Relaxed surfaces of CdAlSbTe (Pmn21)

Miller indices refer to the conventional cell with roughly a = 4.5 Å, b = 9.0 Å, c = 6.4 Å. A slab's termination, or an adsorbate's site, needn't be the most stable one. Unless it was free, the lattice is the bulk crystal's, which may come from another functional.

A (100) slab (6 Al, 6 Cd, 6 Sb and 6 Te atoms), relaxed in r2SCAN+rVV10:
24
Lattice="6.3908 0 0 0 9.0199 0 0 0 25.5293" pbc="T T F"
Te 1.376 1.235 6.992
Sb 1.866 5.515 7.012
Al 0.415 3.499 7.841
Cd 0.373 7.696 7.81
Cd 3.06 1.326 9.278
Al 3.102 5.575 9.367
Sb 4.792 3.499 9.532
Te 4.491 7.865 9.459
Te 1.33 1.173 11.591
Sb 1.64 5.533 11.62
Al 6.342 3.455 11.715
Cd 6.269 7.696 11.714
Cd 3.074 1.324 13.815
Al 3.147 5.565 13.815
Sb 4.835 3.487 13.909
Te 4.526 7.847 13.938
Sb 1.597 5.521 15.997
Te 1.296 1.155 16.071
Al 6.297 3.444 16.163
Cd 6.255 7.694 16.251
Cd 3.569 1.323 17.719
Al 3.611 5.521 17.688
Sb 5.062 3.505 18.517
Te 4.571 7.785 18.537

A (100) slab (10 Al, 10 Cd, 10 Sb and 10 Te atoms), relaxed in r2SCAN+rVV10 with the first 16 atoms held:
40
Lattice="6.3908 0 0 0 9.0199 0 0 0 34.4487" pbc="T T F"
Cd 3.175 1.343 13.88
Sb 4.933 3.497 13.88
Al 3.233 5.56 13.88
Te 4.604 7.857 13.88
Te 1.409 1.163 16.109
Al 0.038 3.46 16.109
Sb 1.738 5.522 16.109
Cd 6.37 7.677 16.109
Cd 3.175 1.343 18.339
Sb 4.933 3.497 18.339
Al 3.233 5.56 18.339
Te 4.604 7.857 18.339
Te 1.409 1.163 20.569
Al 0.038 3.46 20.569
Sb 1.738 5.522 20.569
Cd 6.37 7.677 20.569
Te 1.484 1.228 7.01
Sb 1.983 5.501 7.038
Cd 0.487 7.685 7.808
Al 0.515 3.492 7.85
Cd 3.158 1.317 9.311
Al 3.207 5.569 9.399
Te 4.596 7.859 9.443
Sb 4.893 3.489 9.539
Te 1.44 1.169 11.627
Al 0.068 3.451 11.704
Sb 1.749 5.531 11.66
Cd 6.38 7.692 11.681
Al 3.263 5.569 22.745
Cd 3.184 1.328 22.768
Sb 4.944 3.489 22.789
Te 4.635 7.851 22.821
Sb 1.698 5.531 24.909
Te 1.401 1.161 25.006
Al 0.012 3.451 25.05
Cd 6.354 7.703 25.138
Cd 3.682 1.335 26.641
Al 3.711 5.528 26.599
Sb 5.179 3.519 27.411
Te 4.679 7.792 27.438
